Relaxed structures from a DFT study of these cases:
- an O vacancy with 2 N in place of 2 O beside it near the interface of amorphous HfO2 on amorphous In2O3
- an O vacancy near the interface of amorphous HfO2 on amorphous In2O3

They can include metastable forms and reference structures, such as a clean host or a free molecule. Learned potentials proposed many of the starting structures, and made any amorphous part.

A periodic cell (Hf40In52N2O155, charge +2), relaxed in r2SCAN:
249
Lattice="11 0 0 0 11 0 0 0 26.2338" pbc="T T T"
Hf 7.728 8.12 0.214
Hf 5.572 5.486 0.3
O 9.538 7.158 0.293
O 5.838 9.469 0.258
O 10.964 4.565 0.388
O 3.873 6.442 0.496
O 1.045 0.837 0.567
In 1.791 5.671 0.581
In 9.83 0.215 0.678
O 7.716 0.873 0.765
O 2.692 3.674 0.976
O 2.776 9.694 1.111
In 5.699 0.352 1.387
In 0.729 2.901 1.397
In 4.284 8.29 1.364
O 3.757 1.285 1.578
O 6.467 7.173 1.587
O 8.663 9.364 1.642
O 9.877 1.996 1.918
In 10.737 8.329 1.879
In 7.894 2.873 2.036
O 5.563 4.613 2.079
O 1.525 7.244 2.055
In 2.098 0.166 2.451
O 6.071 2.024 2.645
In 4.173 3.082 2.675
O 0.949 4.745 2.874
O 0.181 10.186 3.036
O 8.166 4.712 3.144
O 5.581 10.191 3.224
O 1.321 1.964 3.298
In 7.478 9.275 3.303
In 6.309 6.05 3.433
O 4.286 7.478 3.369
In 10.109 5.38 3.579
O 10.022 7.485 3.713
In 2.355 6.447 3.756
In 10.249 1.495 3.966
O 8.214 2.025 4.088
O 3.472 4.544 4.126
O 7.118 7.654 4.434
O 2.637 10.592 4.511
In 6.294 0.986 4.59
O 4.291 2.038 4.638
In 1.567 3.615 4.626
In 4.209 9.08 4.802
O 10.397 3.485 4.87
O 7.874 10.482 4.932
In 0.743 9.594 5.006
O 2.216 8.068 5.207
In 8.115 3.758 5.298
O 6.298 5.118 5.382
O 1.271 5.612 5.523
In 8.881 7.589 5.583
O 10.702 0.498 5.717
O 9.171 5.567 5.652
In 4.738 3.752 5.804
In 3.174 0.901 6.145
O 5.059 10.725 6.124
O 6.647 2.494 6.197
O 1.817 2.622 6.455
O 10.317 8.905 6.451
O 4.553 7.971 6.618
In 8.97 10.582 6.663
In 10.741 4.875 6.851
In 2.575 6.771 6.923
In 5.935 6.406 7.148
O 7.529 7.951 7.145
O 4.089 5.245 7.199
O 4.195 2.37 7.457
In 0.304 1.649 7.57
O 9.777 3.175 7.67
O 1.87 10.968 7.664
In 5.67 9.457 7.815
In 6.032 1.512 7.931
O 7.384 10.862 8.047
O 1.457 5.067 8.137
O 10.096 0.146 8.417
O 9.771 6.042 8.449
O 1.536 7.746 8.43
In 2.889 3.652 8.466
O 7.169 5.246 8.588
In 0.418 9.45 8.586
O 4.7 0.031 9.049
In 8.146 7.287 9.063
O 5.88 7.809 9.076
O 1.477 2.206 9.392
In 8.955 4.001 9.444
In 0.54 6.254 9.56
O 9.604 8.815 9.627
In 2.696 0.438 9.672
O 6.559 2.404 9.713
In 8.632 10.958 9.98
O 4.035 4.209 10.065
In 6.056 4.445 10.161
O 1.405 10.011 10.459
O 9.358 2.003 10.613
O 10.616 4.622 10.572
In 5.559 0.927 10.936
O 6.753 10.18 10.851
In 5.642 8.118 11.106
In 0.379 2.727 11.177
O 7.82 7.41 11.177
O 3.518 7.46 11.258
O 3.592 1.304 11.416
O 7.84 4.424 11.372
O 0.506 7.139 11.438
O 5.636 5.97 11.581
In 3.595 5.419 11.72
In 9.664 8.266 11.734
O 1.859 4.283 11.925
In 1.988 8.652 11.936
O 9.188 10.327 11.964
In 8.339 2.712 12.467
O 6.759 1.357 12.556
In 0.058 5.405 12.69
In 7.372 6.052 12.844
O 0.937 1.45 12.857
O 10.262 3.552 13.033
In 2.974 2.486 13.082
O 5.938 8.851 13.082
In 7.324 10.421 13.137
O 9.365 6.818 13.347
O 4.298 4.126 13.355
O 0.28 8.926 13.387
O 3.273 9.155 13.486
In 10.481 10.852 13.485
O 9.247 1.485 14.052
O 7.277 3.612 14.318
O 1.618 3.716 14.435
O 8.846 9.408 14.532
O 3.703 1.195 14.641
O 0.616 6.272 14.575
N 6.044 6.306 14.589
Hf 0.135 2.474 14.683
Hf 4.854 8.264 14.663
In 2.452 10.435 14.858
Hf 5.45 4.31 14.976
Hf 10.363 7.862 14.987
O 6.956 0.373 15.152
O 0.605 0.313 15.255
Hf 2.123 5.333 15.581
Hf 8.015 2.176 15.665
O 9.755 3.534 15.733
O 1.781 8.368 15.717
N 2.949 7.355 15.835
O 6.494 8.605 15.821
O 4.2 9.823 15.922
O 3.61 4.032 16.103
O 9.084 6.416 16.125
Hf 5.024 0.681 16.182
O 5.978 2.602 16.357
Hf 8.121 10.005 16.432
Hf 7.122 6.814 16.5
O 9.25 0.75 16.591
O 0.96 2.297 16.677
O 10.1 9.107 16.731
O 5.761 5.303 16.881
Hf 9.444 4.687 17.315
O 1.422 4.947 17.325
Hf 0.168 0.645 17.46
O 6.353 10.765 17.494
O 3.644 1.119 17.611
O 8.136 3.165 17.553
Hf 2.627 3.034 17.694
Hf 2.282 8.241 17.718
O 7.872 8.314 17.815
O 1.533 10.176 17.916
Hf 6.343 3.897 18.116
O 0.532 7.357 18.159
O 7.739 5.569 18.299
O 4.472 3.323 18.619
Hf 9.869 8.57 18.778
O 8.561 10.329 18.779
O 10.541 4.377 18.907
O 1.56 1.586 19.017
O 10.144 1.477 19.07
O 2.971 6.555 19.144
Hf 6.608 9.669 19.112
O 3.357 9.068 19.261
Hf 3.01 0.117 19.412
Hf 1.104 5.738 19.431
O 5.858 7.815 19.374
O 2.187 3.906 19.595
O 9.134 7.14 19.933
O 5.059 10.787 19.892
O 6.182 4.413 20.143
Hf 0.268 2.842 20.167
Hf 7.203 6.369 20.229
O 10.527 9.803 20.239
Hf 8.984 0.535 20.438
Hf 4.038 7.553 20.489
O 7.259 1.759 20.603
Hf 4.163 3.548 20.577
O 0.589 7.321 20.714
O 3.666 1.631 20.851
O 7.255 10.191 21.038
O 0.32 4.829 21.227
O 1.964 10.676 21.217
O 8.471 5.09 21.312
O 9.621 2.418 21.366
O 5.5 6.586 21.484
Hf 5.704 0.717 21.584
Hf 0.869 9.04 21.733
Hf 7.504 3.441 21.852
O 3.257 4.737 21.91
Hf 9.937 6.472 21.886
O 1.133 2.401 21.999
O 7.824 7.549 21.986
O 2.841 7.981 22.026
O 5.424 2.78 22.172
O 9.38 0.055 22.381
O 10.042 8.464 22.651
O 4.295 10.855 22.725
Hf 2.517 0.998 22.818
Hf 8.087 9.503 22.889
Hf 1.365 4.375 23.037
O 6.487 4.742 23.196
O 0.666 6.388 23.245
Hf 10.267 1.712 23.317
Hf 6.526 6.763 23.385
O 6.826 0.281 23.5
O 8.263 2.756 23.549
Hf 4.471 4.38 23.614
O 6.19 8.794 23.631
O 0.852 0.534 23.843
O 3.016 2.804 23.769
O 1.196 8.983 23.812
O 9.218 6.235 23.907
O 10.807 3.586 24.014
O 4.606 6.409 23.977
Hf 2.654 7.273 24.022
O 2.555 5.19 24.486
Hf 5.054 10.258 24.546
Hf 10.498 7.827 24.706
O 8.602 8.968 24.794
O 3.17 0.414 24.855
O 3.543 8.885 24.932
O 9.375 1.06 25.041
Hf 7.452 1.731 25.119
In 9.4 4.664 25.283
O 6.931 6.522 25.406
O 4.989 3.857 25.501
Hf 1.783 10.089 25.54
O 5.501 1.105 25.563
O 1.298 7.329 25.609
In 3.546 2.235 25.861
O 7.837 3.567 26.189
O 10.893 9.482 26.225

A periodic cell (Hf40In52N2O155, charge +2), relaxed in r2SCAN:
249
Lattice="11 0 0 0 11 0 0 0 26.2338" pbc="T T T"
O 10.866 9.489 0.019
Hf 7.694 8.135 0.248
Hf 5.539 5.492 0.336
O 9.503 7.155 0.304
O 5.803 9.461 0.266
O 10.949 4.574 0.446
O 3.845 6.45 0.534
In 9.803 0.221 0.645
O 1.051 0.838 0.553
O 7.709 0.861 0.746
In 1.763 5.701 0.672
O 2.7 3.682 0.982
O 2.772 9.709 1.104
In 5.71 0.34 1.397
In 0.751 2.89 1.387
In 4.261 8.295 1.412
O 3.773 1.286 1.588
O 6.472 7.175 1.638
O 8.654 9.355 1.674
O 9.895 1.979 1.881
In 10.726 8.353 1.916
In 7.923 2.867 2.046
O 5.571 4.608 2.103
O 1.537 7.316 2.11
In 2.121 0.169 2.454
O 6.096 2.021 2.635
In 4.184 3.074 2.696
O 1.037 4.808 2.882
O 8.233 4.708 3.087
O 0.192 10.22 3.076
O 5.62 10.177 3.238
O 1.373 1.979 3.276
In 6.461 5.967 3.447
O 4.268 7.501 3.392
In 7.489 9.206 3.35
In 10.153 5.352 3.579
O 10.045 7.467 3.737
In 2.37 6.465 3.811
In 10.297 1.43 3.912
O 8.263 1.991 4.074
O 3.509 4.525 4.17
O 7.175 7.587 4.496
O 2.689 10.576 4.494
In 6.35 0.965 4.559
O 4.348 2.011 4.64
In 1.587 3.62 4.648
O 10.445 3.441 4.743
In 4.244 9.063 4.83
O 7.917 10.451 4.939
In 0.811 9.602 5.036
O 2.254 8.066 5.296
In 8.288 3.635 5.423
O 6.404 5.043 5.398
O 1.314 5.596 5.578
In 8.979 7.539 5.637
O 10.755 0.495 5.7
O 9.248 5.51 5.656
In 4.806 3.731 5.801
In 3.225 0.881 6.127
O 5.125 10.707 6.142
O 6.711 2.436 6.181
O 1.868 2.596 6.457
O 10.393 8.903 6.472
O 4.638 7.928 6.608
In 9.038 10.57 6.648
In 10.786 4.946 6.975
In 2.645 6.746 7.004
In 6.038 6.364 7.104
O 7.604 7.917 7.17
O 4.196 5.207 7.253
O 4.256 2.333 7.442
In 0.364 1.607 7.541
O 9.714 3.119 7.458
O 1.928 10.913 7.617
In 6.064 1.396 7.838
In 5.782 9.37 7.796
O 7.456 10.8 8.037
O 1.568 5.03 8.163
O 10.081 6.437 8.287
O 10.18 0.111 8.399
In 2.961 3.592 8.464
O 7.325 5.179 8.56
O 1.715 7.699 8.596
In 0.43 9.302 8.579
O 4.772 10.982 9.004
In 8.291 7.189 9.059
O 5.937 7.699 9.051
In 8.774 3.537 9.343
O 1.551 2.154 9.396
In 2.735 0.345 9.608
O 6.733 2.406 9.559
In 0.667 6.1 9.703
O 9.604 8.852 9.678
In 8.721 10.853 9.967
O 4.106 3.979 10.139
O 10.45 4.418 10.125
In 6.087 4.461 10.091
O 1.424 9.981 10.447
O 9.393 1.86 10.652
In 5.689 0.876 10.81
O 6.829 10.119 10.806
In 0.426 2.874 11.119
In 5.689 8.041 11.054
O 7.868 7.329 11.157
O 3.576 7.395 11.27
O 3.718 1.032 11.395
O 7.805 4.329 11.366
O 1.65 4.757 11.539
O 0.437 7.181 11.474
O 5.651 5.895 11.574
In 3.63 5.309 11.71
In 9.655 8.278 11.786
In 2.022 8.596 11.873
O 9.194 10.331 12.024
In 8.371 2.675 12.447
O 6.752 1.336 12.522
O 1.105 1.661 12.843
In 7.472 5.956 12.783
O 10.291 3.669 12.919
In 0.154 5.541 12.923
O 5.983 8.821 12.998
In 3.199 2.039 13.111
In 7.316 10.407 13.127
O 4.276 3.83 13.276
O 9.399 6.845 13.403
O 0.366 9.045 13.419
In 10.452 10.905 13.549
O 3.261 8.897 13.555
O 9.34 1.606 14.048
O 7.271 3.577 14.292
O 1.568 4.081 14.344
N 6.044 6.224 14.454
Hf 4.954 8.036 14.517
Hf 0.24 2.66 14.612
O 8.873 9.515 14.577
O 3.741 0.669 14.689
O 0.693 6.449 14.743
Hf 5.45 4.269 14.901
In 2.229 10.07 14.873
Hf 10.395 8.017 15.137
O 6.966 0.445 15.156
O 0.649 0.465 15.213
Hf 2.298 5.544 15.628
Hf 8.085 2.216 15.656
O 9.765 3.625 15.707
O 6.476 8.611 15.688
O 1.146 8.67 15.95
O 3.607 3.97 15.995
N 3.51 7.262 16.147
Hf 5.06 0.831 16.229
O 9.027 6.487 16.168
O 3.742 8.768 16.22
O 5.971 2.599 16.359
Hf 7.079 6.848 16.526
Hf 8.037 10.049 16.461
O 9.226 0.786 16.599
O 0.975 2.441 16.611
O 5.817 5.234 16.78
O 9.892 9.188 16.864
Hf 9.399 4.752 17.306
Hf 0.181 0.756 17.413
O 1.601 5.076 17.356
O 6.117 10.624 17.413
O 8.117 3.208 17.537
O 3.624 1.123 17.573
Hf 2.591 3.144 17.692
Hf 2.177 8.303 17.672
O 7.702 8.335 17.831
O 1.477 10.285 17.985
Hf 6.333 3.935 18.145
O 0.411 7.379 18.204
O 7.672 5.609 18.325
O 4.444 3.366 18.601
O 10.568 4.412 18.829
Hf 9.777 8.612 18.837
O 8.392 10.399 18.768
O 1.535 1.687 18.953
O 10.128 1.489 19.057
Hf 6.489 9.68 19.14
O 2.906 6.586 19.248
O 3.236 9.106 19.28
Hf 2.93 0.157 19.421
O 5.771 7.845 19.432
Hf 1.059 5.811 19.47
O 2.15 3.954 19.624
O 4.98 10.837 19.889
O 9.028 7.183 19.965
Hf 0.229 2.888 20.161
O 6.114 4.464 20.153
Hf 7.115 6.408 20.284
O 10.408 9.858 20.27
Hf 8.924 0.571 20.424
Hf 3.954 7.621 20.536
O 7.191 1.799 20.583
Hf 4.098 3.593 20.578
O 0.495 7.383 20.75
O 3.597 1.679 20.857
O 7.17 10.21 21.056
O 0.248 4.867 21.222
O 1.879 10.729 21.21
O 9.57 2.45 21.338
O 8.415 5.113 21.317
O 5.419 6.632 21.53
Hf 5.649 0.751 21.596
Hf 0.797 9.093 21.777
Hf 7.443 3.471 21.862
O 3.203 4.761 21.93
Hf 9.865 6.507 21.915
O 1.079 2.445 21.996
O 7.764 7.563 22.028
O 2.748 8.035 22.068
O 5.369 2.811 22.176
O 9.302 0.099 22.375
O 9.975 8.502 22.681
O 4.238 10.873 22.719
Hf 2.471 1.039 22.822
Hf 8.028 9.538 22.909
Hf 1.309 4.409 23.05
O 6.434 4.776 23.197
Hf 10.217 1.746 23.299
O 0.611 6.408 23.258
Hf 6.457 6.793 23.426
O 6.766 0.311 23.498
O 8.212 2.761 23.531
Hf 4.415 4.407 23.631
O 6.136 8.826 23.643
O 0.801 0.553 23.815
O 2.972 2.825 23.784
O 9.173 6.255 23.934
O 1.128 8.998 23.851
O 10.755 3.613 24.031
O 4.546 6.435 24.012
Hf 2.59 7.287 24.054
O 2.507 5.203 24.493
Hf 5.004 10.28 24.554
Hf 10.449 7.848 24.736
O 8.55 8.996 24.821
O 3.131 0.442 24.85
O 3.493 8.91 24.93
O 9.342 1.08 25.02
Hf 7.421 1.758 25.124
In 9.39 4.711 25.339
O 6.879 6.544 25.437
O 4.975 3.874 25.506
O 5.476 1.112 25.576
O 1.248 7.318 25.642
Hf 1.758 10.116 25.557
In 3.541 2.245 25.874
O 7.832 3.57 26.193

A periodic cell (Hf40In52N2O155, charge +3, net moment 1 μB), relaxed in r2SCAN:
249
Lattice="11 0 0 0 11 0 0 0 26.2338" pbc="T T T"
O 10.87 9.457 0.014
Hf 7.717 8.105 0.223
Hf 5.571 5.46 0.336
O 9.524 7.148 0.321
O 5.834 9.461 0.269
O 10.958 4.527 0.443
In 1.829 5.59 0.501
O 1.053 0.778 0.555
O 3.869 6.404 0.579
In 9.789 0.178 0.657
O 7.719 0.843 0.745
O 2.694 3.615 0.982
O 2.694 9.563 1.183
In 0.73 2.789 1.26
In 5.74 0.33 1.4
In 4.342 8.281 1.377
O 3.785 1.23 1.594
O 6.451 7.184 1.629
O 8.628 9.343 1.683
O 9.873 1.956 1.89
In 10.653 8.358 1.903
In 7.917 2.904 2.038
O 5.608 4.576 2.109
O 1.472 7.197 2.063
In 2.11 0.157 2.451
O 6.117 2.001 2.647
In 4.201 3.05 2.677
O 1.081 5.062 2.844
O 8.28 4.822 2.865
O 0.183 10.211 3.031
O 1.361 2.046 3.212
O 5.592 10.19 3.258
In 6.531 5.952 3.426
O 4.256 7.563 3.389
In 7.458 9.229 3.364
In 10.126 5.397 3.541
In 2.462 6.497 3.833
O 10.112 7.518 3.783
In 10.281 1.532 3.924
O 8.257 2.154 4.135
O 3.531 4.534 4.128
O 7.215 7.581 4.48
O 2.625 10.634 4.511
In 6.33 1.012 4.587
O 4.33 2.034 4.647
In 1.636 3.656 4.597
O 10.523 3.542 4.712
In 4.205 9.134 4.826
O 7.889 10.537 4.91
In 0.738 9.612 4.997
O 2.223 8.116 5.259
O 6.414 5.039 5.397
In 8.252 3.65 5.599
O 9.219 5.517 5.585
O 1.379 5.622 5.555
O 10.69 0.538 5.681
In 8.981 7.545 5.679
In 4.792 3.749 5.811
In 3.174 0.92 6.148
O 5.058 10.734 6.179
O 6.663 2.422 6.255
O 1.81 2.643 6.431
O 10.344 8.966 6.472
O 4.587 7.964 6.606
In 8.957 10.607 6.656
In 10.811 4.947 6.852
In 2.635 6.807 6.984
In 5.998 6.402 7.096
O 7.545 7.958 7.15
O 4.164 5.248 7.207
O 9.652 3.2 7.448
In 0.305 1.647 7.517
O 4.186 2.376 7.46
O 1.863 10.987 7.65
In 5.979 1.428 7.931
In 5.664 9.407 7.856
O 1.509 5.094 8.141
O 7.373 10.806 8.082
O 9.951 6.408 8.151
O 10.081 0.181 8.389
In 2.896 3.655 8.467
O 1.64 7.785 8.515
O 7.287 5.202 8.558
In 0.415 9.438 8.553
In 8.222 7.249 9.034
O 4.671 0.024 9.074
O 5.893 7.727 9.077
O 1.44 2.236 9.355
In 8.784 3.669 9.386
In 0.518 6.246 9.541
O 6.611 2.424 9.649
O 9.61 8.868 9.646
In 2.655 0.473 9.67
In 8.611 10.866 9.973
O 4.035 4.206 10.078
In 6.04 4.5 10.102
O 10.462 4.546 10.253
O 1.365 10.055 10.446
O 9.327 1.906 10.617
In 5.546 0.914 10.922
O 6.664 10.103 10.875
In 0.336 2.832 11.129
O 7.9 7.372 11.125
In 5.674 8.085 11.121
O 7.797 4.323 11.33
O 3.583 1.372 11.393
O 0.534 7.109 11.411
O 3.552 7.504 11.38
O 5.664 5.959 11.59
In 3.594 5.451 11.71
In 9.714 8.274 11.748
O 1.775 4.411 11.815
In 1.969 8.69 11.896
O 9.071 10.307 11.994
In 8.29 2.655 12.463
O 6.72 1.286 12.551
In 7.568 5.973 12.694
O 0.907 1.519 12.807
In 0.134 5.473 12.811
O 10.218 3.626 12.958
In 2.947 2.498 13.078
O 5.933 8.685 13.153
In 7.25 10.335 13.171
O 9.491 6.826 13.342
O 0.233 9.009 13.255
O 4.21 4.208 13.395
In 10.451 10.936 13.376
O 3.21 9.335 13.476
O 9.212 1.524 14.045
O 7.19 3.497 14.281
O 1.589 3.749 14.359
N 6.594 6.029 14.548
O 3.681 1.186 14.644
O 8.833 9.37 14.611
Hf 0.065 2.549 14.666
O 0.733 6.345 14.663
Hf 4.631 8.454 14.712
In 2.273 10.572 14.823
Hf 5.423 4.224 14.99
Hf 10.46 7.993 15.068
O 6.893 0.337 15.158
O 0.456 0.467 15.204
Hf 2.217 5.283 15.581
O 1.322 8.753 15.632
Hf 7.971 2.164 15.686
O 9.677 3.579 15.715
N 3.427 7.04 15.783
O 6.313 8.485 15.823
O 3.597 3.855 16.066
O 3.932 9.829 16.054
Hf 4.972 0.697 16.227
O 9.189 6.483 16.245
O 5.938 2.575 16.365
Hf 7.161 6.82 16.532
Hf 8.104 10.018 16.464
O 9.158 0.779 16.62
O 0.901 2.369 16.674
O 5.741 5.306 16.801
O 10.081 9.265 16.851
Hf 9.406 4.708 17.341
Hf 2.288 8.451 17.34
O 1.619 4.999 17.39
Hf 0.1 0.695 17.458
O 6.275 10.709 17.494
O 8.073 3.188 17.556
O 3.666 1.143 17.671
Hf 2.591 3.014 17.742
O 7.87 8.345 17.779
O 1.568 10.316 17.826
Hf 6.3 3.946 18.131
O 0.714 7.448 18.116
O 7.689 5.589 18.308
O 4.436 3.395 18.613
Hf 9.941 8.582 18.817
O 8.533 10.332 18.817
O 10.597 4.425 18.855
O 1.506 1.569 19.013
O 10.084 1.53 19.06
O 3.236 8.977 19.118
Hf 6.604 9.638 19.127
Hf 2.957 0.065 19.401
Hf 1.21 5.787 19.417
O 5.868 7.787 19.351
O 3.155 6.246 19.521
O 2.141 3.84 19.649
O 9.077 7.182 19.931
O 4.982 10.638 19.948
Hf 0.241 2.876 20.164
O 6.156 4.436 20.16
O 10.558 9.86 20.232
Hf 7.17 6.382 20.273
Hf 8.953 0.554 20.443
Hf 4.044 7.631 20.494
O 7.218 1.757 20.599
Hf 4.118 3.594 20.578
O 0.525 7.367 20.651
O 3.693 1.633 20.803
O 7.226 10.188 21.057
O 0.315 4.857 21.219
O 1.977 10.667 21.22
O 8.468 5.084 21.308
O 9.596 2.435 21.371
O 5.487 6.648 21.525
Hf 5.656 0.714 21.565
Hf 0.866 9.041 21.744
Hf 7.48 3.443 21.854
Hf 9.927 6.477 21.867
O 1.111 2.405 22.007
O 3.221 4.685 21.999
O 7.822 7.532 22.029
O 2.804 8.008 22.039
O 5.396 2.791 22.185
O 9.356 0.06 22.38
O 10.034 8.47 22.655
O 4.273 10.872 22.749
Hf 2.494 1.002 22.832
Hf 8.071 9.506 22.897
Hf 1.345 4.381 23.038
O 6.476 4.748 23.202
O 0.682 6.406 23.221
Hf 10.257 1.716 23.306
Hf 6.486 6.768 23.408
O 6.805 0.277 23.509
O 8.249 2.751 23.543
Hf 4.468 4.345 23.636
O 6.176 8.794 23.655
O 0.836 0.519 23.828
O 3.015 2.766 23.819
O 1.179 8.97 23.838
O 9.251 6.223 23.93
O 10.804 3.577 24.045
O 4.574 6.383 24.006
Hf 2.638 7.261 24.013
O 2.512 5.172 24.536
Hf 5.04 10.258 24.549
Hf 10.484 7.815 24.71
O 8.592 8.96 24.81
O 3.15 0.367 24.894
O 9.377 1.062 25.036
O 3.538 8.854 24.96
Hf 7.447 1.718 25.105
In 9.394 4.652 25.307
O 6.912 6.511 25.434
O 4.984 3.846 25.534
O 5.495 1.092 25.575
O 1.288 7.311 25.633
Hf 1.781 10.03 25.563
In 3.575 2.191 25.869
O 7.829 3.546 26.178

A periodic cell (Hf40In52N2O155, charge +3, net moment 1 μB), relaxed in r2SCAN:
249
Lattice="11 0 0 0 11 0 0 0 26.2338" pbc="T T T"
O 10.871 9.463 0.007
Hf 7.72 8.104 0.209
Hf 5.57 5.467 0.322
O 9.525 7.151 0.312
O 5.837 9.47 0.269
O 10.948 4.53 0.444
In 1.827 5.583 0.479
O 1.042 0.784 0.563
O 3.865 6.404 0.575
In 9.787 0.183 0.663
O 7.715 0.853 0.75
O 2.684 3.616 0.981
O 2.689 9.57 1.181
In 0.719 2.795 1.267
In 5.731 0.343 1.396
In 4.336 8.287 1.356
O 3.777 1.24 1.596
O 6.448 7.185 1.611
O 8.63 9.353 1.664
O 9.861 1.962 1.91
In 10.657 8.357 1.885
In 7.907 2.914 2.045
O 5.606 4.576 2.095
O 1.455 7.165 2.052
In 2.1 0.159 2.452
O 6.118 2.002 2.659
In 4.204 3.054 2.674
O 8.259 4.827 2.889
O 1.068 5.04 2.85
O 0.185 10.192 3.032
O 1.343 2.045 3.222
In 7.438 9.257 3.323
O 5.573 10.205 3.251
In 6.496 5.964 3.416
O 4.26 7.561 3.372
In 10.116 5.391 3.535
O 10.073 7.505 3.741
In 2.466 6.495 3.809
In 10.265 1.552 3.946
O 3.535 4.541 4.119
O 8.248 2.179 4.165
O 7.15 7.619 4.449
O 2.62 10.642 4.513
In 6.329 1.021 4.605
O 4.327 2.045 4.649
In 1.643 3.654 4.592
O 10.52 3.564 4.743
In 4.208 9.136 4.811
O 7.893 10.534 4.896
In 0.737 9.62 5.004
O 2.225 8.119 5.231
O 6.412 5.054 5.397
O 1.391 5.631 5.542
In 8.236 3.683 5.626
O 9.222 5.557 5.614
In 8.925 7.583 5.588
O 10.676 0.535 5.689
In 4.795 3.751 5.814
In 3.173 0.924 6.147
O 5.054 10.732 6.159
O 6.657 2.433 6.283
O 1.803 2.646 6.429
O 10.322 8.937 6.457
O 4.579 7.968 6.607
In 8.944 10.592 6.658
In 10.832 4.953 6.82
In 2.644 6.811 6.951
In 5.986 6.402 7.119
O 7.56 7.947 7.13
O 4.148 5.25 7.189
In 0.289 1.662 7.524
O 4.178 2.372 7.463
O 9.686 3.235 7.483
O 1.85 10.992 7.641
In 5.639 9.429 7.853
In 5.979 1.453 7.975
O 1.498 5.093 8.137
O 7.366 10.814 8.082
O 10.072 0.182 8.386
O 9.826 6.089 8.389
O 1.568 7.774 8.434
In 2.894 3.658 8.467
O 7.224 5.2 8.558
In 0.419 9.471 8.554
In 8.19 7.298 9.037
O 4.655 0.002 9.069
O 5.907 7.753 9.069
O 1.436 2.236 9.355
In 8.974 4.002 9.389
In 0.569 6.266 9.557
O 9.627 8.849 9.619
In 2.66 0.478 9.661
O 6.495 2.361 9.748
O 4.032 4.26 10.05
In 8.608 10.933 9.974
In 6.057 4.43 10.124
O 1.39 10.038 10.431
O 10.621 4.618 10.507
O 9.35 1.992 10.566
O 6.667 10.099 10.881
In 5.511 0.878 10.972
O 7.906 7.398 11.132
In 5.682 8.075 11.123
In 0.362 2.751 11.172
O 7.865 4.362 11.3
O 3.554 1.359 11.408
O 0.593 7.127 11.422
O 3.567 7.499 11.365
O 5.69 5.939 11.584
In 3.619 5.447 11.722
In 9.743 8.282 11.728
O 1.87 4.292 11.906
In 1.997 8.703 11.911
O 9.1 10.322 11.962
In 8.312 2.657 12.428
O 6.752 1.278 12.554
In 0.136 5.43 12.743
In 7.58 5.991 12.697
O 0.908 1.465 12.847
O 10.234 3.588 13.002
In 2.942 2.531 13.084
O 5.946 8.673 13.155
In 7.268 10.324 13.16
O 9.513 6.822 13.315
O 0.245 9.002 13.254
O 4.234 4.227 13.421
In 10.417 10.899 13.441
O 3.236 9.345 13.477
O 9.2 1.511 14.047
O 7.2 3.498 14.27
O 1.6 3.71 14.417
O 3.69 1.193 14.644
N 6.616 6.028 14.557
O 0.747 6.321 14.617
O 8.854 9.386 14.587
Hf 0.067 2.526 14.685
Hf 4.649 8.453 14.721
In 2.281 10.58 14.814
Hf 5.443 4.229 15.002
Hf 10.482 7.958 15.047
O 6.892 0.323 15.158
O 0.461 0.447 15.241
Hf 2.224 5.28 15.573
O 1.336 8.733 15.622
Hf 7.973 2.156 15.677
O 9.676 3.56 15.725
N 3.439 7.042 15.776
O 6.339 8.482 15.822
O 3.613 3.864 16.086
O 3.938 9.828 16.056
Hf 4.978 0.697 16.224
O 9.201 6.468 16.24
O 5.945 2.571 16.363
Hf 7.178 6.811 16.539
Hf 8.108 10.009 16.459
O 9.159 0.768 16.62
O 0.895 2.361 16.704
O 5.754 5.306 16.814
O 10.08 9.239 16.836
Hf 9.415 4.692 17.343
Hf 2.297 8.448 17.336
O 1.613 5 17.38
Hf 0.102 0.685 17.471
O 6.282 10.704 17.494
O 8.076 3.177 17.56
O 3.666 1.138 17.668
Hf 2.598 3.011 17.738
O 7.878 8.338 17.787
O 1.572 10.306 17.829
Hf 6.309 3.938 18.136
O 0.724 7.446 18.115
O 7.704 5.581 18.313
O 4.448 3.377 18.619
Hf 9.947 8.576 18.808
O 8.542 10.328 18.816
O 10.602 4.42 18.862
O 1.51 1.557 19.029
O 10.082 1.534 19.064
O 3.245 8.972 19.12
Hf 6.611 9.637 19.126
Hf 2.962 0.061 19.4
Hf 1.217 5.783 19.41
O 5.874 7.786 19.354
O 3.164 6.236 19.517
O 2.147 3.836 19.644
O 9.09 7.176 19.931
O 4.989 10.641 19.946
Hf 0.247 2.871 20.165
O 6.163 4.435 20.163
O 10.568 9.856 20.224
Hf 7.179 6.38 20.268
Hf 8.956 0.553 20.443
Hf 4.05 7.623 20.491
O 7.223 1.757 20.601
Hf 4.122 3.592 20.576
O 0.538 7.36 20.65
O 3.697 1.631 20.809
O 7.231 10.191 21.057
O 0.323 4.854 21.22
O 1.985 10.664 21.224
O 8.473 5.085 21.311
O 9.6 2.435 21.377
O 5.493 6.641 21.525
Hf 5.658 0.716 21.562
Hf 0.872 9.038 21.736
Hf 7.487 3.442 21.855
Hf 9.936 6.474 21.861
O 1.114 2.401 22.01
O 3.225 4.686 21.999
O 7.825 7.537 22.022
O 2.814 8.004 22.039
O 5.401 2.791 22.185
O 9.363 0.059 22.381
O 10.04 8.468 22.648
Hf 2.497 0.999 22.831
O 4.279 10.872 22.75
Hf 8.076 9.506 22.893
Hf 1.349 4.379 23.035
O 6.482 4.745 23.206
O 0.688 6.407 23.222
Hf 10.261 1.716 23.309
Hf 6.492 6.767 23.399
O 6.81 0.278 23.512
O 8.256 2.756 23.55
Hf 4.475 4.343 23.632
O 6.182 8.792 23.66
O 0.841 0.52 23.837
O 3.018 2.767 23.816
O 1.187 8.972 23.831
O 9.255 6.223 23.924
O 10.81 3.577 24.047
O 4.581 6.38 24.012
Hf 2.645 7.263 24.01
O 2.515 5.173 24.536
Hf 5.046 10.261 24.548
Hf 10.489 7.815 24.701
O 8.601 8.962 24.803
O 3.153 0.369 24.895
O 9.378 1.065 25.041
O 3.543 8.854 24.964
Hf 7.448 1.722 25.107
In 9.389 4.649 25.297
O 6.922 6.507 25.425
O 4.982 3.845 25.532
O 5.494 1.099 25.574
O 1.292 7.318 25.63
Hf 1.78 10.034 25.556
In 3.568 2.196 25.866
O 7.828 3.55 26.183
